Relaxed structures: Im-3 IrP3(110) on Fd-3m Si(100)

2 cells of IrP3(110) on 6 of Si(100), with [001] along [011]; the film is strained by +1.6% and −4.2% in the plane and +0.8% along its normal. The learned potential PET-MAD placed the film on the substrate, for up to three pairs of terminations. DFT then relaxed up to 6 Å on each side of the interface, with the rest of the substrate held and the rest of the film rigid, and the same atoms of each slab alone.

The interface (12 H, 32 Ir, 96 P and 102 Si atoms), relaxed in r2SCAN+rVV10:
242
Lattice="7.6806 0 0 0 11.5209 0 0 0 60.48" pbc="T T F"
H 1.923 1.66 6.996
H 5.763 1.66 6.996
H 1.923 5.5 6.996
H 5.763 5.5 6.996
H 1.923 9.34 6.996
H 5.763 9.34 6.996
H 1.915 3.691 8.146
H 5.755 3.691 8.146
H 1.915 7.531 8.146
H 5.755 7.531 8.146
H 1.915 11.371 8.146
H 5.755 11.371 8.146
Si 1.92 2.223 8.37
Si 5.76 2.223 8.37
Si 1.92 6.063 8.37
Si 5.76 6.063 8.37
Si 1.92 9.904 8.37
Si 5.76 9.904 8.37
Si 3.839 1.896 9.661
Si 7.679 1.896 9.661
Si 3.839 5.736 9.661
Si 7.679 5.736 9.661
Si 3.839 9.576 9.661
Si 7.679 9.576 9.661
Si 0 3.818 11.017
Si 3.841 3.818 11.017
Si 0 7.658 11.017
Si 3.841 7.658 11.017
Si 0 11.498 11.017
Si 3.841 11.498 11.017
Si 1.92 0.002 12.373
Si 5.76 0.002 12.373
Si 1.92 3.842 12.373
Si 5.76 3.842 12.373
Si 1.92 7.683 12.373
Si 5.76 7.683 12.373
Si 1.92 1.92 13.728
Si 5.76 1.92 13.728
Si 1.92 5.76 13.728
Si 5.76 5.76 13.728
Si 1.92 9.601 13.728
Si 5.76 9.601 13.728
Si 0 1.92 15.086
Si 3.84 1.92 15.086
Si 0 5.76 15.086
Si 3.84 5.76 15.086
Si 0 9.601 15.086
Si 3.84 9.601 15.086
Si 0 0 16.443
Si 3.84 0 16.443
Si 0 3.84 16.443
Si 3.84 3.84 16.443
Si 0 7.681 16.443
Si 3.84 7.681 16.443
Si 1.92 0 17.801
Si 5.76 0 17.801
Si 1.92 3.84 17.801
Si 5.76 3.84 17.801
Si 1.92 7.681 17.801
Si 5.76 7.681 17.801
Si 1.92 1.92 19.159
Si 5.76 1.92 19.159
Si 1.92 5.76 19.159
Si 5.76 5.76 19.159
Si 1.92 9.601 19.159
Si 5.76 9.601 19.159
Si 0 1.92 20.517
Si 3.84 1.92 20.517
Si 0 5.76 20.517
Si 3.84 5.76 20.517
Si 0 9.601 20.517
Si 3.84 9.601 20.517
Si 0 0 21.874
Si 3.84 0 21.874
Si 0 3.84 21.874
Si 3.84 3.84 21.874
Si 0 7.681 21.874
Si 3.84 7.681 21.874
Si 1.92 0 23.232
Si 5.76 0 23.232
Si 1.92 3.84 23.232
Si 5.76 3.84 23.232
Si 1.92 7.681 23.232
Si 5.76 7.681 23.232
Si 1.92 1.92 24.59
Si 5.76 1.92 24.59
Si 1.92 5.76 24.59
Si 5.76 5.76 24.59
Si 1.92 9.601 24.59
Si 5.76 9.601 24.59
Si 3.808 1.913 25.928
Si 3.838 5.722 25.873
Si 3.822 9.597 25.89
Si 0.039 1.981 26.038
Si 0.013 5.742 25.999
Si 0.019 9.586 26.012
Si 3.761 7.653 27.141
Si 3.703 3.84 27.246
Si 3.806 11.489 27.262
Si 0.109 0.017 27.381
Si 0.082 7.643 27.39
Si 0.092 3.897 27.512
Si 5.625 3.89 28.544
Si 5.668 7.679 28.456
Si 5.751 0.147 28.551
Si 2.046 7.513 28.766
Si 2.031 11.514 28.823
Si 2.046 4.15 28.984
Si 4.757 5.781 29.605
Si 2.853 9.483 29.794
Si 2.575 2.017 29.895
Si 5.029 2.055 29.852
Si 5.268 9.559 29.862
Ir 2.52 5.995 30.64
Ir 6.126 0.186 30.949
Si 6.104 6.143 31.368
P 6.954 2.28 31.626
P 3.084 8.101 31.656
P 5.348 8.236 31.761
P 1.422 1.929 31.86
P 0.572 5.942 31.969
P 4.181 0.071 32.163
P 3.164 5.074 32.797
P 7.029 10.89 32.957
P 1.556 11.034 32.977
P 5.31 5.115 33.152
P 4.264 1.71 33.705
Ir 2.337 3.04 33.74
P 0.433 4.315 33.723
P 0.438 7.517 33.658
Ir 6.181 3.051 33.761
Ir 2.332 8.815 33.773
Ir 6.207 8.836 33.812
P 4.269 10.076 33.861
P 6.993 1.02 34.597
P 3.127 6.777 34.559
P 1.509 1.038 34.665
P 5.33 6.82 34.667
P 0.42 5.885 35.308
P 4.259 0.138 35.384
P 3.118 3.848 35.813
P 5.42 3.839 35.849
P 1.584 9.614 35.848
P 6.984 9.62 35.864
Ir 6.186 0.178 36.638
Ir 2.339 5.924 36.608
Ir 6.185 5.937 36.637
Ir 2.346 0.177 36.656
P 5.42 2.245 37.424
P 3.109 2.258 37.418
P 1.58 8.006 37.424
P 6.949 8.018 37.418
P 0.425 0.212 37.908
P 4.266 5.973 37.908
P 1.523 5.087 38.671
P 7.017 5.093 38.673
P 5.363 10.847 38.671
P 3.176 10.853 38.673
P 0.419 1.78 39.465
Ir 6.183 3.05 39.495
Ir 2.344 3.051 39.495
P 4.269 4.32 39.529
P 4.26 7.541 39.465
Ir 2.342 8.81 39.495
Ir 6.185 8.811 39.495
P 0.429 10.08 39.529
P 3.166 1.011 40.318
P 5.354 1.005 40.322
P 1.514 6.766 40.322
P 7.006 6.771 40.318
P 0.424 0.131 41.082
P 4.265 5.892 41.082
P 1.578 3.844 41.569
P 6.949 3.855 41.567
P 3.108 9.616 41.567
P 5.418 9.605 41.569
Ir 2.344 0.173 42.353
Ir 6.184 0.168 42.353
Ir 2.344 5.928 42.353
Ir 6.184 5.933 42.353
P 1.58 2.245 43.14
P 6.949 2.258 43.134
P 3.109 8.018 43.134
P 5.42 8.006 43.14
P 4.266 0.212 43.624
P 0.425 5.973 43.624
P 3.176 5.093 44.388
P 5.363 5.087 44.387
P 1.523 10.847 44.387
P 7.017 10.853 44.388
P 4.26 1.78 45.181
Ir 2.342 3.05 45.211
Ir 6.185 3.051 45.211
P 0.429 4.32 45.244
P 0.419 7.541 45.181
Ir 2.344 8.811 45.211
Ir 6.183 8.81 45.211
P 4.269 10.08 45.244
P 1.514 1.005 46.038
P 7.006 1.011 46.034
P 3.166 6.771 46.034
P 5.354 6.766 46.038
P 4.265 0.131 46.797
P 0.424 5.892 46.797
P 5.418 3.844 47.285
P 3.108 3.855 47.283
P 1.578 9.605 47.285
P 6.949 9.616 47.283
Ir 2.344 0.168 48.069
Ir 6.184 0.173 48.069
Ir 2.344 5.933 48.069
Ir 6.184 5.928 48.069
P 3.112 2.261 48.87
P 5.419 2.251 48.875
P 1.579 8.011 48.875
P 6.953 8.021 48.87
P 0.423 0.233 49.359
P 4.263 5.994 49.359
P 1.513 5.058 50.045
P 5.353 10.818 50.045
P 6.997 5.068 50.088
P 3.157 10.828 50.088
P 0.442 1.844 50.88
Ir 2.361 3.093 50.924
Ir 6.182 3.058 50.948
P 4.282 7.604 50.88
Ir 2.342 8.818 50.948
Ir 6.202 8.853 50.924
P 4.27 4.391 51.018
P 0.43 10.152 51.018
P 5.425 0.794 51.725
P 3.22 1.035 51.707
P 1.585 6.555 51.725
P 7.061 6.796 51.707
P 0.393 0.288 52.548
P 4.233 6.049 52.548
P 1.473 4.282 52.912
P 5.314 10.042 52.912
P 7.042 3.938 52.952
P 3.202 9.698 52.952
Ir 2.4 0.159 53.521
Ir 6.24 5.92 53.521

The strained slab of Im-3 IrP3(110) alone (32 Ir and 96 P atoms), relaxed in r2SCAN+rVV10:
128
Lattice="7.6806 0 0 0 11.5209 0 0 0 35.84" pbc="T T F"
Ir 2.531 6.182 6.745
Ir 6.087 11.278 6.789
P 5.448 8.839 7.031
P 3.232 8.247 7.142
P 6.976 1.868 7.294
P 1.442 1.714 7.382
P 0.463 5.891 7.588
P 4.152 0.004 7.788
P 3.225 5.082 8.508
P 5.421 5.14 8.493
P 1.543 11.057 8.559
P 7.048 10.838 8.694
P 0.409 7.478 9.191
P 4.254 1.69 9.269
Ir 2.328 2.991 9.307
Ir 6.16 3.019 9.276
P 0.432 4.299 9.266
Ir 2.337 8.827 9.301
Ir 6.207 8.814 9.385
P 4.257 10.035 9.461
P 5.348 6.747 10.11
P 3.139 6.774 10.129
P 1.494 1.036 10.231
P 6.975 1.031 10.197
P 4.248 0.126 10.95
P 0.414 5.862 10.861
P 3.111 3.838 11.359
P 5.407 3.827 11.356
P 1.56 9.59 11.391
P 6.959 9.591 11.431
Ir 2.336 0.161 12.221
Ir 6.173 0.165 12.216
Ir 2.335 5.918 12.174
Ir 6.178 5.914 12.175
P 3.097 2.245 12.971
P 5.409 2.233 12.977
P 1.569 7.993 12.977
P 6.937 8.006 12.971
P 0.414 0.2 13.461
P 4.254 5.96 13.461
P 1.512 5.074 14.225
P 7.005 5.08 14.226
P 3.165 10.841 14.226
P 5.352 10.835 14.225
P 0.408 1.768 15.018
Ir 2.333 3.038 15.048
Ir 6.171 3.037 15.049
P 4.248 7.528 15.018
Ir 2.331 8.798 15.049
Ir 6.173 8.799 15.048
P 4.257 4.307 15.082
P 0.417 10.068 15.082
P 3.154 0.998 15.871
P 5.343 0.993 15.876
P 1.502 6.753 15.876
P 6.994 6.759 15.871
P 0.413 0.119 16.635
P 4.253 5.879 16.635
P 1.566 3.832 17.122
P 6.937 3.843 17.12
P 3.097 9.603 17.12
P 5.407 9.592 17.122
Ir 2.332 0.16 17.907
Ir 6.173 0.156 17.907
Ir 2.333 5.916 17.907
Ir 6.173 5.921 17.907
P 1.569 2.233 18.693
P 6.937 2.245 18.687
P 3.097 8.006 18.687
P 5.409 7.993 18.693
P 4.254 0.2 19.177
P 0.414 5.96 19.177
P 3.165 5.08 19.942
P 5.352 5.074 19.941
P 1.512 10.835 19.941
P 7.005 10.841 19.942
P 4.248 1.768 20.734
P 0.408 7.528 20.734
Ir 2.331 3.037 20.765
Ir 6.173 3.038 20.764
P 0.417 4.307 20.798
Ir 2.333 8.799 20.764
Ir 6.171 8.798 20.765
P 4.257 10.068 20.798
P 1.502 0.993 21.591
P 6.994 0.998 21.587
P 3.154 6.759 21.587
P 5.343 6.753 21.591
P 4.253 0.119 22.351
P 0.413 5.879 22.351
P 3.097 3.843 22.836
P 5.407 3.832 22.838
P 1.566 9.592 22.838
P 6.937 9.603 22.836
Ir 2.333 0.156 23.622
Ir 6.173 0.16 23.622
Ir 2.332 5.921 23.622
Ir 6.173 5.916 23.622
P 3.101 2.248 24.423
P 5.407 2.238 24.428
P 1.567 7.998 24.428
P 6.941 8.009 24.423
P 0.412 0.221 24.912
P 4.252 5.981 24.912
P 1.501 5.045 25.599
P 6.986 5.055 25.641
P 3.145 10.816 25.641
P 5.342 10.806 25.599
P 0.43 1.831 26.433
P 4.271 7.592 26.433
Ir 6.171 3.045 26.501
Ir 2.35 3.08 26.477
Ir 2.33 8.806 26.501
Ir 6.19 8.841 26.477
P 4.258 4.379 26.571
P 0.418 10.139 26.571
P 5.414 0.782 27.278
P 3.209 1.023 27.26
P 1.573 6.542 27.278
P 7.049 6.783 27.26
P 0.381 0.276 28.101
P 4.221 6.036 28.101
P 7.03 3.926 28.505
P 1.462 4.269 28.466
P 3.19 9.686 28.505
P 5.302 10.03 28.466
Ir 2.388 0.147 29.075
Ir 6.228 5.907 29.075
